Relaxed structures from a DFT study of F on C's site in SiC (P63mc)

They can include metastable forms and reference structures, such as a clean host or a free molecule. Learned potentials proposed many of the starting structures, and made any amorphous part.

A periodic cell (C199FSi200, charge +3), relaxed in HSE06:
400
Lattice="15.3642 0 0 -7.6821 13.3058 0 0 0 20.1129" pbc="T T T"
C 0 0 1.884
C 3.071 0.001 1.884
C 6.145 0.001 1.884
C 9.218 0.001 1.884
C 12.292 0 1.883
C -1.536 2.661 1.884
C 1.534 2.663 1.885
C 4.608 2.662 1.884
C 7.681 2.662 1.884
C 10.754 2.661 1.884
C -0.003 5.316 1.888
C 3.071 5.324 1.889
C 6.144 5.323 1.884
C 9.217 5.323 1.884
C 12.29 5.321 1.887
C -4.61 7.984 1.884
C -1.551 7.992 1.877
C 1.54 7.99 1.888
C 4.606 7.985 1.885
C 7.681 7.985 1.884
C -6.146 10.645 1.884
C -3.074 10.645 1.884
C 0 10.647 1.887
C 3.073 10.645 1.884
C 6.146 10.645 1.884
Si -0.009 7.102 2.147
Si -0.001 1.767 2.507
Si 3.077 1.772 2.507
Si 6.147 1.776 2.511
Si 9.215 1.776 2.511
Si 12.285 1.771 2.506
Si -1.555 4.423 2.496
Si 1.549 4.426 2.495
Si 4.617 4.431 2.511
Si 7.681 4.434 2.511
Si 10.744 4.43 2.51
Si -3.093 7.088 2.499
Si 3.087 7.091 2.495
Si 6.15 7.094 2.507
Si 9.213 7.094 2.508
Si -4.614 9.761 2.509
Si -1.539 9.779 2.499
Si 1.538 9.78 2.496
Si 4.615 9.762 2.507
Si 7.683 9.758 2.511
Si -6.146 12.418 2.511
Si -3.074 12.425 2.508
Si -0.001 12.431 2.51
Si 3.072 12.426 2.506
Si 6.146 12.419 2.511
C -0.001 1.771 4.405
C 3.078 1.774 4.402
C 6.145 1.776 4.404
C 9.216 1.776 4.404
C 12.283 1.772 4.402
C -1.547 4.433 4.399
C 1.538 4.446 4.399
C 4.605 4.438 4.406
C 7.681 4.435 4.404
C 10.755 4.436 4.405
C -3.068 7.091 4.399
C 3.064 7.09 4.399
C 6.148 7.092 4.402
C 9.217 7.093 4.403
C -4.608 9.757 4.404
C -1.529 9.756 4.399
C 1.533 9.768 4.399
C 4.612 9.76 4.405
C 7.683 9.757 4.405
C -6.144 12.418 4.405
C -3.07 12.422 4.403
C 0 12.419 4.405
C 3.071 12.427 4.402
C 6.145 12.419 4.405
F -0.177 7.199 4.48
Si 6.145 0.006 5.031
Si 9.216 0.008 5.032
Si 1.545 2.615 5.038
Si 13.814 2.613 5.038
Si 4.615 2.659 5.032
Si 7.681 2.662 5.03
Si 10.747 2.66 5.032
Si 3.089 5.313 5.049
Si 6.15 5.318 5.032
Si 9.213 5.32 5.031
Si 12.27 5.316 5.045
Si 4.653 7.999 5.038
Si 7.685 7.987 5.031
Si 10.728 7.992 5.034
Si 6.156 10.65 5.032
Si 9.215 10.647 5.03
Si -3.093 10.664 5.034
Si -0.005 10.667 5.045
Si 3.108 10.681 5.038
Si -4.611 13.301 5.031
Si 4.613 13.304 5.032
Si 7.683 13.294 5.032
Si -0.008 4.996 5.149
Si -1.703 8.08 5.095
Si 1.815 8.154 5.149
C 0.001 -0.001 6.914
C 3.075 -0.001 6.913
C 6.146 0.001 6.913
C 9.219 0.001 6.913
C 12.291 0 6.913
C 1.538 2.658 6.916
C 4.61 2.661 6.913
C 7.682 2.661 6.913
C 10.754 2.661 6.913
C 13.826 2.658 6.916
C 0 5.327 6.924
C 3.076 5.321 6.916
C 6.146 5.322 6.913
C 9.218 5.321 6.913
C 12.289 5.32 6.915
C -4.608 7.982 6.913
C -1.528 7.979 6.912
C 1.532 7.982 6.924
C 4.613 7.984 6.916
C 7.684 7.982 6.913
C -6.144 10.644 6.913
C -3.071 10.645 6.913
C 0.001 10.648 6.915
C 3.075 10.648 6.916
C 6.147 10.645 6.914
Si 4.611 0.887 7.549
Si 7.682 0.89 7.549
Si 10.754 0.888 7.549
Si 6.149 3.547 7.549
Si 9.216 3.547 7.549
Si 7.683 6.209 7.549
Si 7.685 11.53 7.55
Si 1.539 0.875 7.553
Si 13.827 0.876 7.553
Si 0 3.507 7.577
Si 3.081 3.539 7.555
Si 12.283 3.54 7.554
Si -1.559 6.202 7.559
Si 1.559 6.197 7.559
Si 4.622 6.207 7.555
Si 10.745 6.208 7.552
Si -3.093 8.883 7.562
Si -0.005 8.894 7.559
Si 3.109 8.892 7.577
Si 6.157 8.875 7.553
Si 9.215 8.873 7.55
Si -4.613 11.534 7.55
Si -1.54 11.542 7.552
Si 1.539 11.543 7.554
Si 4.619 11.538 7.553
C 1.537 0.886 9.437
C 4.609 0.887 9.435
C 7.682 0.887 9.435
C 10.755 0.887 9.436
C 13.828 0.886 9.437
C 0 3.548 9.444
C 3.073 3.548 9.436
C 6.146 3.548 9.436
C 9.219 3.548 9.435
C 12.291 3.548 9.436
C -1.536 6.21 9.432
C 1.536 6.21 9.432
C 4.609 6.21 9.436
C 7.682 6.209 9.435
C 10.755 6.209 9.435
C -3.071 8.87 9.437
C 0 8.87 9.432
C 3.073 8.871 9.444
C 6.147 8.871 9.437
C 9.219 8.87 9.435
C -4.609 11.531 9.435
C -1.536 11.532 9.435
C 1.537 11.532 9.436
C 4.61 11.532 9.437
C 7.683 11.531 9.436
Si 3.075 0 10.063
Si 6.146 0.003 10.062
Si 9.218 0.004 10.062
Si 12.29 0.001 10.064
Si 1.542 2.656 10.067
Si 4.613 2.66 10.062
Si 7.682 2.661 10.061
Si 10.752 2.66 10.062
Si 13.822 2.656 10.067
Si -0.001 5.323 10.066
Si 3.078 5.32 10.064
Si 6.149 5.32 10.062
Si 9.216 5.321 10.062
Si 12.287 5.32 10.064
Si -1.537 7.984 10.065
Si 1.536 7.984 10.066
Si 4.617 7.981 10.067
Si 7.684 7.982 10.063
Si 10.751 7.982 10.063
Si -6.145 10.645 10.062
Si -3.073 10.649 10.063
Si 6.148 10.645 10.064
Si 0 10.65 10.064
Si 3.074 10.652 10.067
Si -7.682 13.304 10.064
C 0 0 11.944
C 3.073 0 11.943
C 6.146 0 11.943
C 9.219 0 11.943
C 12.291 0 11.944
C -1.537 2.661 11.945
C 1.536 2.661 11.945
C 4.609 2.661 11.943
C 7.682 2.661 11.943
C 10.755 2.661 11.943
C -3.072 5.323 11.942
C 0 5.323 11.942
C 3.072 5.323 11.943
C 6.146 5.323 11.943
C 9.218 5.323 11.943
C -4.609 7.984 11.943
C -1.536 7.983 11.942
C 1.536 7.983 11.942
C 4.61 7.984 11.945
C 7.682 7.984 11.943
C -6.146 10.645 11.943
C -3.073 10.645 11.943
C 0 10.644 11.942
C 3.073 10.645 11.945
C 6.146 10.645 11.944
Si 0 1.772 12.574
Si 3.074 1.773 12.574
Si 6.146 1.775 12.573
Si 9.218 1.775 12.573
Si 12.29 1.774 12.574
Si -1.538 4.434 12.573
Si 1.537 4.434 12.573
Si 4.611 4.434 12.573
Si 7.682 4.435 12.573
Si 10.753 4.435 12.573
Si -3.075 7.096 12.572
Si 0 7.097 12.573
Si 3.074 7.096 12.573
Si 6.147 7.096 12.574
Si 9.218 7.096 12.573
Si -4.61 9.758 12.573
Si -1.537 9.759 12.572
Si 1.537 9.76 12.573
Si 4.611 9.759 12.574
Si 7.683 9.758 12.574
Si -6.145 12.419 12.574
Si -3.073 12.42 12.573
Si 0 12.421 12.573
Si 3.073 12.421 12.574
Si 6.146 12.419 12.574
C 0 1.774 14.464
C 3.073 1.774 14.464
C 6.145 1.775 14.463
C 9.218 1.775 14.463
C 12.291 1.774 14.464
C -1.537 4.435 14.463
C 1.536 4.435 14.463
C 4.609 4.435 14.463
C 7.682 4.436 14.463
C 10.754 4.435 14.462
C -3.074 7.097 14.462
C 0 7.097 14.463
C 3.073 7.097 14.463
C 6.146 7.097 14.464
C 9.218 7.097 14.463
C -4.61 9.758 14.463
C -1.537 9.758 14.462
C 1.536 9.758 14.463
C 4.609 9.758 14.464
C 7.682 9.758 14.464
C -6.146 12.419 14.464
C -3.073 12.42 14.463
C 0 12.42 14.462
C 3.072 12.42 14.464
C 6.145 12.419 14.464
Si 0 -0.001 15.083
Si 3.072 0 15.083
Si 6.145 0.001 15.082
Si 9.218 0.001 15.082
Si 12.291 0 15.083
Si 1.537 2.66 15.081
Si 4.609 2.661 15.082
Si 7.682 2.662 15.083
Si 10.754 2.661 15.082
Si 13.827 2.66 15.081
Si -0.001 5.321 15.078
Si 3.074 5.322 15.08
Si 6.146 5.322 15.082
Si 9.217 5.323 15.082
Si 12.289 5.322 15.079
Si -1.538 7.985 15.077
Si 1.537 7.985 15.078
Si 4.611 7.984 15.081
Si 7.682 7.984 15.083
Si 10.753 7.984 15.08
Si -6.147 10.645 15.083
Si -3.074 10.647 15.08
Si -0.001 10.647 15.079
Si 3.073 10.646 15.081
Si 6.146 10.645 15.083
C 0 0 16.971
C 3.072 0.001 16.97
C 6.145 0.001 16.97
C 9.218 0.001 16.97
C 12.291 0.001 16.971
C 1.537 2.661 16.97
C 4.609 2.662 16.97
C 7.681 2.662 16.97
C 10.754 2.662 16.97
C 13.826 2.661 16.97
C -0.001 5.322 16.969
C 3.074 5.322 16.969
C 6.145 5.323 16.97
C 9.217 5.323 16.97
C 12.289 5.322 16.968
C -1.539 7.985 16.968
C 1.537 7.985 16.969
C 4.61 7.984 16.97
C 7.681 7.984 16.97
C 10.753 7.983 16.969
C -6.146 10.645 16.971
C -3.074 10.647 16.969
C -0.001 10.648 16.968
C 3.072 10.646 16.97
C 6.145 10.645 16.971
Si 1.536 0.886 17.594
Si 4.609 0.888 17.595
Si 7.681 0.889 17.594
Si 10.754 0.888 17.594
Si 13.827 0.886 17.594
Si -0.001 3.543 17.585
Si 3.074 3.547 17.592
Si 6.146 3.548 17.595
Si 9.217 3.548 17.595
Si 12.289 3.547 17.592
Si -1.541 6.208 17.579
Si 1.539 6.208 17.579
Si 4.611 6.209 17.592
Si 7.681 6.21 17.595
Si 10.751 6.209 17.592
Si -3.08 8.875 17.583
Si -0.001 8.876 17.579
Si 3.077 8.874 17.585
Si 6.147 8.872 17.594
Si 9.216 8.872 17.594
Si -4.612 11.534 17.594
Si -1.538 11.535 17.592
Si 1.536 11.535 17.592
Si 4.61 11.533 17.594
Si 7.682 11.532 17.595
C 1.535 0.887 19.491
C 4.608 0.888 19.49
C 7.681 0.888 19.49
C 10.754 0.887 19.49
C 13.827 0.886 19.49
C -0.001 3.541 19.488
C 3.072 3.549 19.491
C 6.145 3.549 19.49
C 9.217 3.549 19.49
C 12.29 3.548 19.49
C -1.54 6.21 19.483
C 1.537 6.209 19.485
C 4.608 6.21 19.491
C 7.681 6.21 19.49
C 10.753 6.21 19.49
C -3.084 8.877 19.485
C -0.002 8.874 19.483
C 3.079 8.875 19.488
C 6.145 8.872 19.491
C 9.216 8.872 19.49
C -4.611 11.533 19.49
C -1.537 11.533 19.49
C 1.536 11.533 19.49
C 4.61 11.533 19.49
C 7.682 11.532 19.491
Si -1.554 7.994 20.05
Si -0.001 -0.001 20.106
Si 3.073 0.001 20.106
Si 6.145 0.004 20.106
Si 9.217 0.005 20.105
Si 12.29 0.001 20.105
Si 1.54 2.656 20.103
Si 4.612 2.661 20.106
Si 7.681 2.662 20.107
Si 10.75 2.66 20.105
Si 13.821 2.655 20.102
Si -0.003 5.31 20.051
Si 3.079 5.319 20.099
Si 6.148 5.321 20.106
Si 9.215 5.321 20.106
Si 12.282 5.318 20.099
Si 1.546 7.992 20.051
Si 4.616 7.983 20.103
Si 7.681 7.983 20.106
Si 10.746 7.983 20.103
Si -6.147 10.646 20.106
Si 6.147 10.646 20.106
Si -3.077 10.653 20.103
Si -0.001 10.655 20.099
Si 3.075 10.653 20.102

A periodic cell (C199FSi200, charge +1), relaxed in HSE06:
400
Lattice="15.3642 0 0 -7.6821 13.3058 0 0 0 20.1129" pbc="T T T"
Si 6.143 5.324 -0.002
Si -3.073 10.645 -0.002
C 3.066 0.001 1.889
C 6.139 0.001 1.885
C 9.208 0.003 1.88
C 12.27 0.007 1.862
C 15.351 0.008 1.883
C 1.541 2.67 1.865
C 4.604 2.662 1.885
C 7.675 2.664 1.884
C 10.745 2.667 1.879
C 13.811 2.676 1.862
C -0.001 5.324 1.883
C 3.07 5.324 1.887
C 6.142 5.325 1.886
C 9.213 5.327 1.884
C 12.283 5.33 1.88
C -4.614 7.989 1.885
C -1.537 7.985 1.885
C 1.536 7.984 1.886
C 4.607 7.985 1.887
C 7.679 7.987 1.885
C -6.15 10.65 1.889
C -3.075 10.646 1.886
C -0.001 10.645 1.885
C 3.071 10.645 1.883
C 6.141 10.636 1.865
Si -0.008 1.814 2.452
Si 3.069 1.777 2.51
Si 6.141 1.775 2.513
Si 9.209 1.777 2.509
Si 12.279 1.781 2.494
Si -1.545 4.449 2.501
Si 1.535 4.438 2.512
Si 4.606 4.437 2.514
Si 7.677 4.438 2.513
Si 10.748 4.442 2.509
Si -3.076 7.103 2.51
Si 0 7.098 2.513
Si 3.072 7.097 2.515
Si 6.143 7.098 2.514
Si 9.215 7.1 2.513
Si -4.61 9.761 2.514
Si -1.536 9.757 2.513
Si 1.535 9.757 2.513
Si 4.607 9.757 2.512
Si 7.678 9.759 2.51
Si -6.148 12.42 2.496
Si -3.076 12.418 2.514
Si -0.008 12.418 2.51
Si 3.056 12.419 2.501
Si 6.107 12.406 2.452
C -0.02 1.823 4.335
C 6.093 12.411 4.335
C 3.065 1.77 4.406
C 6.139 1.772 4.406
C 9.208 1.776 4.403
C 12.276 1.783 4.393
C 1.533 4.423 4.413
C 4.607 4.433 4.407
C 7.677 4.438 4.406
C 10.748 4.443 4.403
C -1.547 4.452 4.395
C -3.076 7.107 4.403
C 0.003 7.094 4.406
C 3.076 7.095 4.41
C 6.146 7.1 4.407
C 9.216 7.103 4.406
C -4.613 9.77 4.408
C -1.534 9.756 4.405
C 1.54 9.756 4.406
C 4.618 9.766 4.413
C 7.682 9.766 4.406
C -6.181 12.439 4.434
C -3.085 12.416 4.408
C -0.01 12.416 4.403
C 3.053 12.419 4.395
Si 15.29 0.043 4.704
Si 3.074 0.006 5.04
Si 6.14 -0.001 5.028
Si 9.201 0.002 5.021
Si 12.251 0.01 4.997
Si 1.53 2.644 5.027
Si 4.606 2.66 5.028
Si 7.673 2.664 5.027
Si 10.737 2.671 5.022
Si 13.799 2.691 4.997
Si 0 5.32 5.026
Si 3.071 5.317 5.029
Si 6.142 5.324 5.027
Si 9.211 5.329 5.027
Si 12.281 5.336 5.021
Si -4.611 7.989 5.028
Si -1.533 7.982 5.026
Si 1.54 7.982 5.028
Si 4.613 7.987 5.029
Si 7.681 7.987 5.028
Si -3.067 10.641 5.03
Si 0.003 10.642 5.026
Si 3.074 10.646 5.026
Si 9.214 10.641 5.04
Si 6.157 10.658 5.027
F 14.771 0.342 6.386
C 12.228 0.012 6.899
C 1.493 2.557 6.922
C 4.602 2.649 6.915
C 7.671 2.663 6.913
C 10.735 2.672 6.911
C 13.786 2.71 6.899
C -3.081 5.34 6.908
C 0.004 5.302 6.913
C 3.066 5.301 6.915
C 6.143 5.324 6.913
C 9.211 5.331 6.913
C -4.598 7.979 6.914
C -1.523 7.973 6.913
C 1.546 7.978 6.914
C 4.624 8 6.915
C 7.689 7.995 6.915
C -6.091 10.618 6.92
C -3.041 10.626 6.915
C 0.016 10.638 6.913
C 3.092 10.651 6.913
C 6.214 10.734 6.922
C -4.559 13.272 6.92
C -1.527 13.298 6.914
C 1.516 13.304 6.908
Si 7.674 0.889 7.544
Si 10.701 0.899 7.543
Si -0.004 3.528 7.549
Si 3.055 3.509 7.546
Si 6.136 3.55 7.544
Si 9.2 3.559 7.543
Si 12.253 3.589 7.543
Si -1.531 6.203 7.543
Si 1.538 6.201 7.543
Si 4.61 6.209 7.544
Si 7.676 6.217 7.544
Si 10.75 6.215 7.544
Si -3.056 8.857 7.546
Si 0.011 8.864 7.543
Si 3.081 8.873 7.543
Si 6.171 8.906 7.546
Si -1.516 11.524 7.546
Si 1.545 11.53 7.543
Si 4.625 11.545 7.549
Si 1.603 0.753 7.642
Si 4.631 0.879 7.552
Si 13.599 1.019 7.556
Si 9.236 8.856 7.552
Si -4.56 11.503 7.551
Si 7.831 11.541 7.642
C 4.62 0.881 9.441
C 7.686 0.887 9.435
C 10.755 0.889 9.432
C 13.843 0.878 9.39
C 0.006 3.539 9.436
C 3.072 3.539 9.435
C 6.144 3.548 9.435
C 9.216 3.55 9.434
C 12.29 3.548 9.432
C -1.532 6.203 9.434
C 1.539 6.205 9.433
C 4.61 6.209 9.434
C 7.682 6.211 9.435
C 10.757 6.206 9.435
C -3.064 8.863 9.437
C 0.007 8.867 9.434
C 3.078 8.87 9.433
C 6.153 8.876 9.435
C 9.229 8.864 9.441
C -4.594 11.523 9.444
C -1.526 11.528 9.437
C 1.544 11.531 9.434
C 4.621 11.531 9.436
C 1.566 0.878 9.497
C 7.705 11.51 9.497
Si -1.531 2.67 10.055
Si 1.546 2.66 10.075
Si 4.612 2.657 10.06
Si 7.68 2.661 10.058
Si 10.75 2.664 10.059
Si -3.071 5.324 10.06
Si 0.005 5.32 10.057
Si 3.075 5.319 10.055
Si 6.146 5.322 10.057
Si 9.218 5.324 10.058
Si -4.6 7.978 10.063
Si -1.528 7.978 10.058
Si 1.542 7.98 10.056
Si 4.613 7.983 10.055
Si 7.687 7.983 10.06
Si -6.119 10.627 10.088
Si -3.057 10.636 10.064
Si 0.009 10.64 10.058
Si 3.077 10.642 10.057
Si 6.151 10.637 10.075
Si -7.662 13.294 10.07
Si -4.581 13.291 10.088
Si -1.527 13.301 10.063
Si 1.536 13.304 10.06
Si 4.604 13.296 10.055
C 9.221 -0.001 11.942
C 12.297 0.002 11.935
C 15.361 0.002 11.948
C 4.611 2.658 11.944
C 7.683 2.66 11.942
C 10.755 2.661 11.941
C 13.829 2.655 11.935
C -3.071 5.32 11.942
C 0.003 5.319 11.941
C 3.075 5.319 11.94
C 6.147 5.321 11.942
C 9.219 5.322 11.942
C -4.604 7.981 11.946
C -1.531 7.98 11.943
C 1.541 7.981 11.941
C 4.613 7.983 11.94
C 7.685 7.983 11.944
C -3.064 10.64 11.948
C 0.006 10.642 11.943
C 3.078 10.644 11.941
C -1.531 13.302 11.946
C 1.539 2.661 11.953
C -6.133 10.639 11.962
C 6.147 10.643 11.953
C -4.598 13.298 11.962
Si 0.002 1.774 12.577
Si 3.077 1.772 12.579
Si 6.148 1.772 12.574
Si 9.218 1.774 12.571
Si 12.29 1.775 12.57
Si -1.534 4.434 12.569
Si 1.54 4.436 12.576
Si 4.612 4.434 12.572
Si 7.683 4.435 12.572
Si 10.755 4.436 12.571
Si -3.068 7.095 12.574
Si 0.005 7.094 12.571
Si 3.077 7.094 12.57
Si 6.148 7.095 12.572
Si 9.222 7.096 12.574
Si -4.598 9.752 12.584
Si -1.529 9.753 12.575
Si 1.541 9.755 12.571
Si 4.611 9.754 12.576
Si 7.686 9.755 12.579
Si -6.141 12.416 12.58
Si -3.063 12.412 12.584
Si 0.004 12.415 12.574
Si 3.075 12.417 12.569
Si 6.146 12.417 12.577
C 0 1.775 14.465
C 3.074 1.773 14.467
C 6.146 1.772 14.464
C 9.218 1.774 14.461
C 12.291 1.774 14.459
C -1.536 4.434 14.459
C 1.538 4.436 14.465
C 4.61 4.434 14.463
C 7.683 4.435 14.463
C 10.755 4.436 14.461
C -3.07 7.096 14.464
C 0.002 7.095 14.462
C 3.075 7.095 14.461
C 6.147 7.096 14.463
C 9.22 7.096 14.464
C -4.604 9.756 14.471
C -1.533 9.756 14.465
C 1.539 9.756 14.462
C 4.61 9.756 14.465
C 7.684 9.757 14.467
C -6.146 12.419 14.467
C -3.069 12.415 14.471
C 0.002 12.417 14.464
C 3.075 12.419 14.459
C 6.145 12.419 14.465
Si 0 0 15.085
Si 3.075 -0.001 15.087
Si 6.148 -0.001 15.087
Si 9.219 0 15.082
Si 12.291 0 15.083
Si -1.537 2.662 15.083
Si 1.538 2.662 15.085
Si 4.611 2.661 15.085
Si 7.682 2.661 15.084
Si 10.754 2.662 15.081
Si -3.072 5.322 15.082
Si 0.001 5.322 15.083
Si 3.075 5.323 15.084
Si 6.146 5.322 15.084
Si 9.218 5.322 15.084
Si -4.607 7.982 15.087
Si -1.534 7.982 15.085
Si 1.538 7.982 15.083
Si 4.61 7.982 15.084
Si 7.683 7.982 15.085
Si -6.143 10.643 15.087
Si -3.068 10.642 15.09
Si 0.002 10.643 15.085
Si 3.073 10.644 15.083
Si 6.146 10.643 15.085
C -0.001 0.001 16.97
C 3.072 0 16.972
C 6.145 0 16.972
C 9.216 0 16.967
C 12.289 0.001 16.967
C 1.536 2.662 16.97
C 4.609 2.661 16.97
C 7.68 2.662 16.969
C 10.752 2.663 16.965
C 13.825 2.663 16.967
C -3.074 5.324 16.967
C -0.001 5.324 16.968
C 3.073 5.324 16.969
C 6.145 5.323 16.97
C 9.217 5.323 16.969
C -4.61 7.984 16.972
C -1.536 7.984 16.971
C 1.536 7.984 16.969
C 4.608 7.983 16.969
C 7.682 7.983 16.97
C -6.146 10.645 16.972
C -3.072 10.644 16.974
C 0 10.645 16.971
C 3.071 10.645 16.968
C 6.145 10.645 16.97
Si 1.536 0.888 17.595
Si 4.609 0.888 17.599
Si 7.68 0.888 17.597
Si 10.75 0.89 17.591
Si 13.825 0.889 17.592
Si 6.145 3.549 17.598
Si 9.216 3.55 17.596
Si -0.001 3.55 17.593
Si 3.074 3.55 17.595
Si 12.287 3.551 17.591
Si -1.537 6.21 17.597
Si 1.536 6.21 17.597
Si 4.608 6.21 17.598
Si 7.681 6.21 17.598
Si 10.753 6.21 17.597
Si -3.073 8.87 17.6
Si 0 8.87 17.598
Si 3.072 8.871 17.597
Si 6.144 8.868 17.595
Si 9.218 8.871 17.599
Si -4.609 11.531 17.599
Si -1.536 11.532 17.6
Si 1.535 11.532 17.597
Si 4.607 11.532 17.593
Si 7.681 11.532 17.595
C 1.534 0.889 19.488
C 4.605 0.888 19.492
C 7.677 0.889 19.489
C 10.746 0.892 19.482
C 13.822 0.89 19.485
C -0.003 3.551 19.484
C 3.074 3.552 19.485
C 6.142 3.55 19.491
C 9.212 3.552 19.488
C 12.282 3.554 19.482
C -1.539 6.211 19.49
C 1.535 6.211 19.49
C 4.607 6.211 19.492
C 7.679 6.211 19.491
C 10.75 6.213 19.489
C -3.074 8.871 19.492
C -0.001 8.871 19.491
C 3.071 8.871 19.49
C 6.143 8.868 19.485
C 9.216 8.873 19.492
C -4.611 11.533 19.493
C -1.538 11.533 19.492
C 1.534 11.533 19.49
C 4.605 11.533 19.484
C 7.679 11.533 19.488
Si 3.07 0.001 20.108
Si 6.142 0.001 20.111
Si 9.212 0.002 20.106
Si 12.279 0.004 20.091
Si 15.359 0.003 20.096
Si 1.539 2.668 20.095
Si 4.607 2.663 20.11
Si 7.677 2.663 20.109
Si 10.747 2.666 20.103
Si 13.818 2.67 20.091
Si -0.002 5.325 20.107
Si 3.071 5.324 20.11
Si 9.214 5.325 20.109
Si 12.286 5.327 20.106
Si -4.612 7.986 20.111
Si -1.537 7.985 20.11
Si 1.535 7.984 20.111
Si 4.606 7.984 20.11
Si 7.679 7.985 20.11
Si -6.148 10.647 20.108
Si -0.001 10.645 20.11
Si 3.07 10.645 20.107
Si 6.141 10.639 20.095
